Relaxed structures: GaP0.5Sb0.5/Al0.0625Ga0.9375P on GaP0.75Sb0.25(001)

Each layer is strained to the substrate's lattice, and an alloy is one quasirandom cell.

Bulk GaP0.5Sb0.5, strained in its (001) plane (16 Ga, 8 P and 8 Sb atoms), relaxed in r2SCAN+rVV10:
32
Lattice="7.9253 0 0 0 7.9253 0 0 0 11.7932" pbc="T T T"
Ga 7.775 3.804 0.738
Ga 7.909 0.113 0.889
Ga 4.167 3.97 0.898
Ga 3.948 0.023 1.046
P 5.978 0.031 2.286
P 1.921 0.064 2.295
Sb 1.959 3.944 2.26
P 6.023 3.914 2.303
Ga 6.062 5.948 3.561
Ga 5.966 1.957 3.684
Ga 1.816 6.109 3.683
Ga 1.978 1.86 3.813
P 4.012 1.902 5.069
P 7.893 1.945 5.084
Sb 3.978 5.968 5.113
P 7.862 6.004 5.074
Ga 7.903 3.977 6.321
Ga 7.814 0.015 6.482
Ga 3.956 3.759 6.474
Ga 4.122 0.151 6.636
P 6.017 0.087 8.012
Sb 1.916 3.88 8.028
Sb 5.98 3.937 8.035
Sb 1.958 0.041 8.062
Ga 5.955 6.14 9.399
Ga 6.082 1.844 9.581
Ga 2.015 5.909 9.581
Ga 1.785 1.97 9.766
Sb 3.989 1.948 11.126
Sb 4.044 6.008 11.135
Sb 7.884 5.968 11.103
P 7.838 1.911 11.153

Bulk Al0.0625Ga0.9375P, strained in its (001) plane (Al0.0625Ga0.9375P), relaxed in r2SCAN+rVV10:
{"group": "P-4m2", "cell": {"a": 7.925, "c": 10.57}, "sites": [["Al", "1a", 0, 0, 0], ["Ga", "1b", 0.5, 0.5, 0], ["Ga", "1c", 0.5, 0.5, 0.5], ["Ga", "1d", 0, 0, 0.5], ["Ga", "2g", 0, 0.5, 0.5001], ["Ga", "2g", 0, 0.5, 0], ["Ga", "8l", 0.25, 0.2502, 0.7499], ["P", "4j", 0, 0.25, 0.375], ["P", "4j", 0, 0.2501, 0.8752], ["P", "4k", 0.25, 0.5, 0.125], ["P", "4k", 0.2501, 0.5, 0.6249]]}

A superlattice of the two layers (2 Al, 46 Ga, 38 P and 10 Sb atoms), relaxed in r2SCAN:
96
Lattice="7.9253 0 0 0 7.9253 0 0 0 33.5541" pbc="T T T"
Ga 7.822 3.93 0.761
Ga 4.086 3.967 0.806
Ga 3.967 0.001 0.89
Ga 7.916 0.027 0.852
P 1.958 0.032 2.225
P 5.961 0.013 2.214
P 5.973 3.938 2.221
Sb 1.971 3.955 2.294
Ga 6.031 5.946 3.521
Ga 5.957 1.961 3.609
Ga 1.849 6.126 3.684
Ga 1.98 1.826 3.77
P 4.016 1.894 5.038
P 7.883 1.935 5.036
P 7.854 6.005 5.03
Sb 3.99 5.972 5.129
Ga 7.904 3.972 6.292
Ga 7.803 0.011 6.459
Ga 3.958 3.747 6.464
Ga 4.127 0.159 6.635
P 6.019 0.086 8.014
Sb 1.914 3.877 8.023
Sb 5.985 3.932 8.031
Sb 1.951 0.04 8.055
Ga 5.959 6.139 9.41
Ga 6.084 1.841 9.591
Ga 2.016 5.908 9.592
Ga 1.788 1.966 9.774
Sb 7.884 5.976 11.13
Sb 3.994 1.941 11.153
P 7.839 1.906 11.166
Sb 4.048 6.013 11.159
Ga 7.764 3.797 12.547
Ga 7.914 0.125 12.726
Ga 4.18 3.97 12.717
Ga 3.952 0.022 12.893
Sb 1.954 3.932 14.049
P 5.99 0.042 14.147
P 6.03 3.909 14.144
P 1.919 0.072 14.155
Ga 6.101 5.944 15.413
Ga 1.792 6.071 15.494
Ga 5.96 1.968 15.576
Ga 1.98 1.898 15.666
Sb 3.967 5.955 16.884
P 3.986 1.954 16.966
P 7.909 1.966 16.972
P 7.89 5.968 16.961
Al 7.902 0.01 18.329
Ga 7.923 3.957 18.295
Ga 3.991 0.103 18.422
Ga 3.96 3.845 18.379
P 1.964 0.021 19.681
P 5.967 0.023 19.725
P 1.961 3.941 19.677
P 5.96 3.943 19.681
Ga 1.953 1.981 21.043
Ga 1.982 5.944 21.002
Ga 5.943 5.937 21.016
Ga 5.968 1.992 21.057
P 3.96 5.941 22.347
P 0.001 1.986 22.401
P 3.958 1.987 22.354
P 0.002 5.941 22.351
Ga 3.961 0 23.688
Ga 0.002 3.973 23.709
Ga 3.96 3.965 23.691
Ga 0 7.916 23.704
P 1.985 3.968 25.031
P 5.939 3.967 25.032
P 1.984 7.923 25.033
P 5.94 7.922 25.033
Ga 1.982 1.987 26.364
Ga 5.942 1.984 26.368
Ga 1.983 5.941 26.368
Ga 5.94 5.943 26.372
P 0.004 1.986 27.705
P 3.958 1.985 27.704
P 0.003 5.942 27.707
P 3.958 5.941 27.703
Al 0.011 0.002 29.033
Ga 0 3.964 29.049
Ga 3.961 3.966 29.046
Ga 3.951 7.922 29.031
P 5.94 7.924 30.331
P 1.984 3.965 30.39
P 5.939 3.967 30.384
P 1.985 7.923 30.386
Ga 1.995 1.983 31.723
Ga 5.927 1.954 31.68
Ga 1.983 5.943 31.739
Ga 5.944 5.975 31.697
P 7.902 1.959 33.007
P 3.984 1.967 33.061
P 3.986 5.963 33.062
P 7.905 5.961 33.056
